Relaxed structures from a DFT study of gaseous FeF(CO); name: carbonylfluoroiron

They can include metastable forms and fragments. An ion may have rearranged or come apart. Learned potentials proposed many of the starting structures.

The neutral form of FeF(CO) (1 C, 1 F, 1 Fe and 1 O atoms, quartet), relaxed in ωB97X-D3(BJ):
4
pbc="F F F"
Fe -0.444 -0.552 -0.224
F -1.475 -1.942 -0.755
C 0.623 0.82 0.318
O 1.296 1.674 0.661

The cation of FeF(CO) (1 C, 1 F, 1 Fe and 1 O atoms, charge +1, quintet), relaxed in ωB97X-D3(BJ):
4
pbc="F F F"
Fe -0.563 -0.702 -0.275
F -1.534 -1.998 -0.799
C 0.72 0.934 0.373
O 1.377 1.767 0.701

The anion of FeF(CO) (1 C, 1 F, 1 Fe and 1 O atoms, charge -1, triplet), relaxed in ωB97X-D3(BJ):
4
pbc="F F F"
Fe -0.323 -0.519 -0.317
F -1.199 -1.906 -1.177
C 0.483 0.768 0.474
O 1.039 1.657 1.02
